Relaxed point defects in LaRh2P2 (P4/nmm)

Each is one defect in a periodic cell, named by the atoms that it adds and removes. Nearby atoms may have rearranged, and its site needn't be the most stable one. Unless it was free, the lattice is the bulk crystal's, which may come from another functional.

One interstitial H atom (HLa4P8Rh8, net moment 1.2 μB), relaxed in r2SCAN with the lattice free:
21
Lattice="-4.2369 -4.2016 0 0 8.4033 0 0 21.0081 -9.6105" pbc="T T T"
P -0.996 19.955 -8.351
P -1.22 24.157 -8.351
H -3.227 19.955 -8.016
La -3.227 13.671 -7.146
La -3.227 17.836 -7.146
Rh -1.118 15.754 -5.888
Rh -1.098 19.955 -5.888
P -3.227 11.552 -4.856
P -1.108 9.451 -4.825
P -1.108 13.653 -4.825
P -3.227 15.754 -4.83
Rh -3.227 5.243 -3.789
Rh -3.227 9.458 -3.789
La -1.122 7.35 -2.506
La -1.094 11.552 -2.506
P -3.227 1.049 -1.355
P -3.227 5.248 -1.355
Rh -3.227 -1.053 -0.044
Rh -1.108 1.048 -0.023
Rh -3.227 3.149 -0.05
Rh -1.108 5.25 -0.023
